Relaxed structures from a DFT study of Sn substituting for Cu at the (101)[010] symmetric tilt grain boundary in θ-CuAl2

They can include metastable forms and reference structures, such as a clean host or a free molecule. Learned potentials proposed many of the starting structures, and made any amorphous part.

A periodic cell (Al64Cu31Sn), relaxed in r2SCAN:
96
Lattice="12.0028 0 0 0 12.0028 0 0 0 9.5995" pbc="T T T"
Al 8.026 0.991 0.005
Al 0.994 3.978 0.004
Al 11.016 8.023 0.005
Al 3.983 11.013 0.004
Cu 6.005 -0.001 1.197
Cu 3.019 3.016 1.198
Cu 8.99 3.018 1.199
Cu 0.004 6 1.198
Cu 6.004 6 1.197
Cu 3.019 8.987 1.197
Cu 8.99 8.987 1.197
Sn 0.002 11.999 1.197
Al 3.983 0.988 2.389
Al 6.945 2.054 2.405
Al 5.061 3.968 2.397
Al 11.017 3.979 2.394
Al 2.056 5.062 2.406
Al 8.037 5.061 2.399
Al 3.971 6.942 2.396
Al 9.953 6.939 2.403
Al 0.996 8.022 2.391
Al 6.948 8.035 2.396
Al 5.065 9.949 2.405
Al 8.029 11.014 2.391
Al 9.768 1.002 2.522
Al 1.005 2.238 2.519
Al 11.004 9.761 2.523
Al 2.243 11.002 2.523
Cu 6.005 0 3.597
Cu 3.052 3.021 3.614
Cu 8.983 3.049 3.614
Cu 0.003 6.002 3.598
Cu 6.004 6.002 3.598
Cu 3.027 8.953 3.613
Cu 8.957 8.977 3.613
Cu 0.003 0 3.655
Al 2.075 0.951 4.811
Al 8.031 0.97 4.82
Al 5.065 2.049 4.8
Al 11.053 2.074 4.812
Al 0.972 3.974 4.819
Al 6.947 3.965 4.803
Al 3.971 5.058 4.8
Al 9.961 5.061 4.799
Al 2.05 6.941 4.798
Al 8.039 6.942 4.801
Al 5.063 8.037 4.802
Al 11.036 8.027 4.821
Al 0.957 9.928 4.809
Al 6.946 9.954 4.797
Al 3.98 11.031 4.819
Al 9.934 11.049 4.809
Cu 6.005 -0.001 5.997
Cu 3.014 3.01 5.997
Cu 8.994 3.012 5.999
Cu 0.004 6.001 5.998
Cu 6.004 6 5.997
Cu 3.015 8.991 5.996
Cu 8.995 8.991 5.997
Cu 0.003 12.001 5.997
Al 3.978 0.968 7.176
Al 9.934 0.953 7.186
Al 6.947 2.047 7.196
Al 0.958 2.073 7.185
Al 5.061 3.965 7.193
Al 11.035 3.975 7.176
Al 2.05 5.06 7.197
Al 8.041 5.06 7.194
Al 3.968 6.941 7.192
Al 9.958 6.94 7.196
Al 0.975 8.027 7.175
Al 6.948 8.036 7.192
Al 11.053 9.93 7.186
Al 5.063 9.954 7.196
Al 2.077 11.049 7.184
Al 8.032 11.033 7.175
Cu 0.006 0.001 8.34
Cu 6.005 0 8.397
Cu 3.027 3.047 8.381
Cu 8.958 3.023 8.383
Cu 0.003 6.001 8.398
Cu 6.004 6.001 8.397
Cu 3.054 8.977 8.38
Cu 8.983 8.954 8.381
Al 2.241 1.001 9.476
Al 11.005 2.24 9.476
Al 1.006 9.76 9.47
Al 9.765 11.003 9.473
Al 5.066 2.054 9.59
Al 6.946 3.967 9.598
Al 3.972 5.059 9.597
Al 9.953 5.063 9.59
Al 2.055 6.94 9.59
Al 8.035 6.944 9.598
Al 5.063 8.035 9.597
Al 6.944 9.948 9.59

A periodic cell (Al112Cu55Sn), relaxed in r2SCAN with the first 28 atoms held:
168
Lattice="9.0021 -3.8423 0 6.0014 7.6847 0 0 0 26.5595" pbc="T T T"
Cu 6.043 -1.487 0
Al 4.078 0.1 0
Al 10.079 0.101 0
Al 1.006 0.968 0
Al 7.007 0.969 0
Cu 3.042 2.355 0
Cu 9.043 2.356 0
Al 7.079 3.943 0
Al 13.08 3.943 0
Al 4.006 4.811 0
Al 10.007 4.811 0
Cu 6.042 6.198 0
Al 8.067 -1.391 1.569
Al 5.066 2.451 1.569
Al 11.068 2.452 1.569
Al 8.067 6.294 1.569
Cu 8.968 -3.787 1.955
Cu 5.968 0.055 1.955
Cu 11.969 0.055 1.955
Cu 8.968 3.897 1.955
Cu 8.968 -3.787 24.604
Cu 5.968 0.055 24.604
Cu 11.969 0.055 24.604
Cu 8.968 3.897 24.604
Al 8.067 -1.391 24.991
Al 5.066 2.451 24.991
Al 11.068 2.452 24.991
Al 8.067 6.294 24.991
Al 2.096 1.591 2.36
Al 8.101 1.589 2.359
Al 5.098 5.433 2.358
Al 11.1 5.434 2.358
Al 3.963 0.082 3.484
Al 9.966 0.081 3.492
Al 6.963 3.924 3.484
Al 12.965 3.924 3.488
Cu 8.997 -2.253 3.804
Cu 6 1.592 3.796
Cu 12 1.588 3.801
Cu 8.997 5.431 3.794
Al 6.958 -0.754 4.162
Al 3.958 3.084 4.161
Al 9.957 3.085 4.158
Al 6.954 6.926 4.162
Al 2.048 1.59 5.333
Al 8.045 1.595 5.347
Al 5.043 5.434 5.345
Al 11.044 5.435 5.338
Cu 2.999 -0.762 5.669
Cu 9.002 -0.75 5.679
Cu 6.004 3.086 5.674
Cu 12 3.084 5.672
Al 8.048 -3.101 6.018
Al 5.044 0.741 6.004
Al 11.048 0.745 6.026
Al 8.042 4.588 6.014
Al 6.954 -0.743 7.192
Al 3.966 3.094 7.184
Al 9.94 3.089 7.187
Al 6.958 6.929 7.206
Cu 3 0.742 7.528
Cu 6.003 4.594 7.543
Cu 11.999 4.591 7.531
Cu 9 0.76 7.555
Al 9.976 -1.588 7.847
Al 3.937 -1.607 7.874
Al 12.962 2.248 7.875
Al 6.965 2.253 7.886
Al 8.05 -3.066 9.026
Al 5.066 0.741 9.021
Al 11.04 0.765 9.072
Al 8.041 4.585 9.072
Cu 5.981 -1.574 9.394
Cu 3.044 2.263 9.38
Cu 5.99 6.09 9.434
Cu 8.996 2.25 9.458
Al 2.029 -0.077 9.726
Al 8.018 -0.08 9.743
Al 5.06 3.747 9.732
Al 10.978 3.752 9.676
Al 9.991 -1.544 10.712
Al 3.908 -1.552 10.901
Al 6.914 2.226 10.9
Al 12.868 2.241 10.876
Cu 6.039 -0.09 11.325
Cu 3.02 3.79 11.283
Cu 9.04 3.79 11.329
Cu 14.927 3.827 11.264
Al 6.611 -2.702 11.502
Al 4.03 1.419 11.536
Al 7.164 5.473 11.606
Al 9.907 1.369 11.734
Sn 8.854 -2.208 13.243
Al 5.163 -1.13 13.298
Cu 11.987 1.424 13.275
Cu 5.843 1.52 13.271
Al 2.387 2.651 13.294
Al 7.832 3.076 13.28
Al 10.881 3.65 13.325
Cu 9.013 5.343 13.305
Al 5.178 6.438 13.266
Al 7.853 0.268 13.384
Al 4.993 3.753 13.673
Al 2.146 -0.135 13.774
Al 9.932 1.38 14.868
Al 6.994 5.25 14.982
Al 6.673 -2.67 15.063
Al 4.032 1.407 15.064
Cu 6.049 -0.076 15.267
Cu 3.008 3.803 15.314
Cu 9.044 3.781 15.258
Cu 5.986 7.658 15.269
Al 3.92 -1.575 15.685
Al 6.937 2.234 15.671
Al 12.902 2.265 15.668
Al 10.012 -1.542 15.832
Al 2.04 -0.073 16.829
Al 8.044 -0.081 16.811
Al 5.069 3.764 16.818
Al 11.012 3.747 16.874
Cu 9.013 2.259 17.128
Cu 6.006 6.109 17.149
Cu 6.002 -1.571 17.176
Cu 3.057 2.275 17.21
Al 8.071 -3.062 17.523
Al 5.082 0.752 17.549
Al 11.058 0.778 17.516
Al 8.06 4.603 17.506
Al 3.964 -1.601 18.694
Al 9.989 -1.588 18.716
Al 6.986 2.262 18.683
Al 12.983 2.262 18.69
Cu 3.016 0.744 19.039
Cu 9.012 0.757 19.011
Cu 6.014 4.596 19.02
Cu 12.018 4.595 19.032
Al 6.976 -0.744 19.371
Al 3.977 3.103 19.39
Al 9.964 3.093 19.377
Al 6.971 6.934 19.365
Al 8.059 -3.1 20.549
Al 11.051 0.754 20.546
Al 8.055 4.586 20.546
Al 5.058 0.739 20.559
Cu 3.011 -0.761 20.893
Cu 9.015 -0.75 20.886
Cu 6.014 3.088 20.887
Cu 12.013 3.088 20.892
Al 2.051 1.586 21.232
Al 8.053 1.593 21.22
Al 5.049 5.433 21.22
Al 11.053 5.431 21.229
Al 6.967 -0.752 22.398
Al 3.966 3.088 22.398
Al 9.967 3.086 22.401
Al 6.963 6.927 22.399
Cu 9.003 -2.251 22.761
Cu 6.005 1.593 22.765
Cu 12.006 1.591 22.764
Cu 9.002 5.431 22.766
Al 3.967 0.08 23.082
Al 9.968 0.084 23.075
Al 6.965 3.926 23.079
Al 12.969 3.926 23.077
Al 2.1 1.588 24.204
Al 8.104 1.586 24.205
Al 5.1 5.43 24.204
Al 11.104 5.429 24.205

A periodic cell (Al112Cu55Sn), relaxed in r2SCAN with the first 28 atoms held:
168
Lattice="9.0021 -3.8423 0 6.0014 7.6847 0 0 0 26.5595" pbc="T T T"
Cu 6.043 -1.487 0
Al 4.078 0.1 0
Al 10.079 0.101 0
Al 1.006 0.968 0
Al 7.007 0.969 0
Cu 3.042 2.355 0
Cu 9.043 2.356 0
Al 7.079 3.943 0
Al 13.08 3.943 0
Al 4.006 4.811 0
Al 10.007 4.811 0
Cu 6.042 6.198 0
Al 8.067 -1.391 1.569
Al 5.066 2.451 1.569
Al 11.068 2.452 1.569
Al 8.067 6.294 1.569
Cu 8.968 -3.787 1.955
Cu 5.968 0.055 1.955
Cu 11.969 0.055 1.955
Cu 8.968 3.897 1.955
Cu 8.968 -3.787 24.604
Cu 5.968 0.055 24.604
Cu 11.969 0.055 24.604
Cu 8.968 3.897 24.604
Al 8.067 -1.391 24.991
Al 5.066 2.451 24.991
Al 11.068 2.452 24.991
Al 8.067 6.294 24.991
Al 2.106 1.587 2.361
Al 8.107 1.587 2.361
Al 5.109 5.428 2.356
Al 11.105 5.431 2.358
Al 3.973 0.083 3.497
Al 9.977 0.086 3.496
Al 6.972 3.923 3.497
Al 12.977 3.925 3.483
Cu 9.015 -2.249 3.804
Cu 6.011 1.592 3.804
Cu 12.015 1.587 3.799
Cu 9.008 5.433 3.804
Al 6.979 -0.748 4.163
Al 3.968 3.084 4.167
Al 9.969 3.086 4.162
Al 6.973 6.932 4.165
Al 5.066 5.428 5.339
Al 11.062 5.438 5.33
Al 2.065 1.586 5.359
Al 8.064 1.593 5.363
Cu 3.019 -0.762 5.692
Cu 9.033 -0.751 5.685
Cu 6.016 3.081 5.691
Cu 12.025 3.086 5.665
Al 8.095 -3.102 6.008
Al 5.063 0.742 6.022
Al 11.077 0.747 6.027
Al 8.066 4.579 6.022
Al 6.997 -0.72 7.199
Al 3.975 3.086 7.225
Al 9.976 3.102 7.198
Al 6.979 6.929 7.22
Cu 12.077 4.637 7.486
Cu 3.033 0.74 7.565
Cu 9.047 0.756 7.566
Cu 6.019 4.589 7.556
Al 3.997 -1.616 7.892
Al 9.999 -1.588 7.893
Al 6.996 2.248 7.908
Al 13.011 2.236 7.855
Al 8.094 -3.089 9.073
Al 5.087 0.76 9.07
Al 11.093 0.757 9.101
Al 8.05 4.61 9.066
Cu 6.059 -1.578 9.432
Cu 3.033 2.248 9.449
Cu 9.037 2.263 9.469
Cu 6.031 6.082 9.462
Al 11.302 3.699 9.55
Al 2.001 -0.064 9.738
Al 8.072 -0.093 9.748
Al 5.078 3.74 9.762
Al 3.955 -1.391 10.806
Al 9.94 -1.653 10.886
Al 6.886 2.199 10.915
Al 12.954 2.197 10.93
Cu 3.074 3.763 11.343
Cu 6.007 7.638 11.347
Cu 6.054 -0.079 11.352
Sn 9.495 3.678 11.556
Al 6.939 -2.443 11.693
Al 3.931 1.371 11.693
Al 6.842 5.31 11.718
Al 9.788 0.927 11.75
Cu 8.944 -2.329 13.296
Al 11.063 -1.075 13.302
Al 5.011 -1.027 13.313
Al 1.867 -0.085 13.306
Cu 5.873 1.453 13.313
Cu 11.863 1.491 13.286
Al 13.843 3.006 13.317
Al 7.847 -0.1 13.421
Al 7.486 3.221 13.368
Al 4.812 3.755 13.372
Cu 8.907 5.392 13.402
Al 11.079 3.776 13.946
Al 9.846 1.344 14.874
Al 3.888 1.352 14.924
Al 7.025 -2.341 14.956
Al 6.872 5.317 14.964
Cu 5.985 -0.04 15.292
Cu 3.001 3.776 15.271
Cu 8.932 3.761 15.28
Cu 6.004 7.642 15.274
Al 3.879 -1.589 15.715
Al 9.899 -1.578 15.671
Al 6.883 2.217 15.743
Al 12.885 2.233 15.698
Al 2.004 -0.075 16.827
Al 8.019 -0.095 16.827
Al 5.009 3.754 16.826
Al 11.001 3.754 16.832
Cu 5.977 -1.586 17.15
Cu 2.979 2.249 17.143
Cu 8.982 2.244 17.144
Cu 5.965 6.11 17.156
Al 8.022 -3.081 17.512
Al 5.021 0.759 17.517
Al 11.014 0.751 17.479
Al 8.015 4.596 17.512
Al 3.934 -1.598 18.685
Al 9.943 -1.595 18.683
Al 6.941 2.248 18.694
Al 12.929 2.237 18.687
Cu 2.978 0.749 19.02
Cu 8.981 0.745 19.017
Cu 5.976 4.594 19.02
Cu 11.978 4.587 19.016
Al 6.938 -0.754 19.367
Al 3.941 3.089 19.358
Al 9.936 3.085 19.362
Al 6.94 6.936 19.366
Al 8.024 -3.097 20.543
Al 5.027 0.747 20.544
Al 11.031 0.742 20.538
Al 8.027 4.588 20.539
Cu 2.986 -0.755 20.886
Cu 8.989 -0.757 20.885
Cu 5.987 3.089 20.888
Cu 11.986 3.085 20.885
Al 2.028 1.592 21.218
Al 8.03 1.59 21.218
Al 5.027 5.433 21.218
Al 11.031 5.434 21.213
Al 6.948 -0.759 22.395
Al 3.947 3.084 22.397
Al 9.947 3.083 22.396
Al 6.947 6.926 22.396
Cu 8.989 -2.253 22.76
Cu 5.989 1.589 22.761
Cu 11.989 1.588 22.759
Cu 8.99 5.431 22.759
Al 3.957 0.079 23.075
Al 9.957 0.079 23.076
Al 6.955 3.923 23.076
Al 12.956 3.923 23.075
Al 2.093 1.588 24.201
Al 8.094 1.59 24.201
Al 5.093 5.431 24.201
Al 11.094 5.433 24.201

A slab (Al112Cu55Sn), relaxed in r2SCAN with the first 28 atoms held:
168
Lattice="9.0021 -3.8423 0 6.0014 7.6847 0 0 0 38.04" pbc="T T F"
Cu 5.957 0.001 16.125
Cu 11.958 0.001 16.125
Cu 8.958 3.843 16.125
Cu 14.96 3.843 16.125
Al 8.061 -1.443 16.526
Al 5.061 2.399 16.526
Al 11.062 2.399 16.526
Al 8.061 6.241 16.526
Cu 6.03 -1.553 18.077
Al 4.078 0.04 18.078
Al 10.079 0.041 18.078
Al 1.004 0.894 18.084
Al 7.005 0.895 18.084
Cu 3.03 2.289 18.077
Cu 9.031 2.29 18.077
Al 7.079 3.883 18.078
Al 13.08 3.883 18.078
Al 4.005 4.737 18.084
Al 10.006 4.737 18.084
Cu 6.03 6.132 18.077
Al 8.042 -1.456 19.645
Al 5.041 2.386 19.645
Al 11.043 2.386 19.645
Al 8.042 6.228 19.645
Cu 5.951 -0.002 20.035
Cu 11.953 -0.001 20.035
Cu 8.952 3.841 20.035
Cu 14.954 3.84 20.035
Al 7.316 -2.093 6.499
Al 10.315 1.749 6.496
Al 4.314 1.75 6.499
Al 7.313 5.591 6.498
Cu 5.968 -0.021 6.762
Cu 11.97 -0.021 6.761
Cu 8.969 3.821 6.762
Cu 14.971 3.821 6.761
Al 3.989 -1.564 7.146
Al 9.992 -1.563 7.144
Al 6.991 2.278 7.145
Al 12.993 2.279 7.142
Al 2.007 -0.074 8.304
Al 8.01 -0.075 8.304
Al 5.008 3.769 8.304
Al 11.011 3.767 8.304
Cu 5.996 -1.616 8.652
Cu 2.995 2.227 8.653
Cu 8.997 2.227 8.653
Cu 5.995 6.069 8.653
Al 8.015 -3.14 9.007
Al 5.014 0.703 9.007
Al 11.015 0.703 9.005
Al 8.014 4.545 9.006
Al 3.954 -1.64 10.179
Al 9.956 -1.639 10.18
Al 6.955 2.202 10.18
Al 12.956 2.202 10.179
Cu 2.978 0.694 10.528
Cu 8.98 0.695 10.528
Cu 5.979 4.536 10.528
Cu 11.981 4.537 10.528
Al 6.945 -0.8 10.855
Al 3.942 3.043 10.856
Al 9.945 3.043 10.855
Al 6.943 6.885 10.855
Al 8.026 -3.153 12.045
Al 5.026 0.689 12.044
Al 11.027 0.69 12.045
Al 8.026 4.532 12.045
Cu 2.982 -0.809 12.396
Cu 8.984 -0.809 12.396
Cu 5.983 3.033 12.396
Cu 11.984 3.033 12.396
Al 2.024 1.54 12.72
Al 8.025 1.539 12.721
Al 5.024 5.382 12.72
Al 11.027 5.382 12.721
Al 6.94 -0.812 13.909
Al 3.938 3.03 13.909
Al 9.94 3.029 13.908
Al 6.939 6.872 13.909
Cu 8.983 -2.308 14.27
Cu 5.982 1.534 14.27
Cu 11.983 1.535 14.27
Cu 8.983 5.376 14.27
Al 3.949 0.022 14.591
Al 9.95 0.022 14.592
Al 6.949 3.865 14.591
Al 12.952 3.864 14.591
Al 2.083 1.532 15.72
Al 8.084 1.533 15.72
Al 5.084 5.375 15.72
Al 11.085 5.374 15.72
Al 2.078 1.534 20.449
Al 5.081 5.375 20.45
Al 8.081 1.533 20.451
Al 11.08 5.374 20.453
Al 3.941 0.032 21.578
Al 9.948 0.026 21.579
Al 6.947 3.869 21.575
Al 12.95 3.867 21.576
Cu 8.981 -2.306 21.887
Cu 5.981 1.535 21.889
Cu 11.983 1.531 21.894
Cu 8.981 5.378 21.895
Al 9.943 3.031 22.246
Al 6.941 6.876 22.247
Al 6.939 -0.812 22.252
Al 3.937 3.027 22.252
Al 2.022 1.533 23.442
Al 8.032 1.536 23.432
Al 5.036 5.379 23.432
Al 11.027 5.372 23.436
Cu 2.982 -0.81 23.783
Cu 8.983 -0.814 23.774
Cu 5.984 3.031 23.773
Cu 11.985 3.023 23.774
Al 8.033 -3.159 24.111
Al 5.023 0.695 24.118
Al 11.034 0.68 24.124
Al 8.034 4.527 24.121
Al 6.944 -0.808 25.294
Al 3.955 3.034 25.317
Al 9.945 3.029 25.309
Al 6.942 6.886 25.322
Cu 8.985 0.686 25.642
Cu 5.991 4.542 25.637
Cu 11.992 4.522 25.639
Cu 2.976 0.698 25.653
Al 3.943 -1.654 25.984
Al 9.943 -1.654 25.989
Al 6.95 2.195 25.982
Al 12.96 2.193 25.989
Al 8.047 -3.139 27.186
Al 5.035 0.703 27.158
Al 11.042 0.689 27.163
Al 8.031 4.535 27.168
Cu 5.998 -1.637 27.469
Cu 3.002 2.202 27.522
Cu 8.999 2.179 27.511
Cu 5.996 6.05 27.521
Al 5.031 3.713 27.849
Al 11.026 3.705 27.847
Al 8.061 -0.184 27.859
Al 2.028 -0.137 27.867
Al 3.971 -1.659 28.994
Al 6.949 2.207 29.007
Al 12.952 2.255 29.026
Al 9.996 -1.64 29.107
Cu 6.003 -0.115 29.346
Cu 3.007 3.723 29.397
Cu 8.99 3.708 29.38
Cu 6.006 7.601 29.44
Al 6.964 -2.426 29.692
Al 3.995 1.4 29.738
Al 10.013 1.436 29.719
Al 6.979 5.204 29.709
Al 2.148 -0.202 30.776
Al 7.974 0.051 30.852
Al 4.999 3.711 30.935
Al 11.073 3.771 30.872
Cu 5.993 1.454 31.284
Cu 12.046 1.51 31.271
Cu 9.062 5.24 31.285
Al 4.825 -0.75 31.506
Al 7.716 3.168 31.548
Al 5.158 6.419 31.504
Al 10.716 -0.454 31.561
Sn 8.915 -2.475 31.967
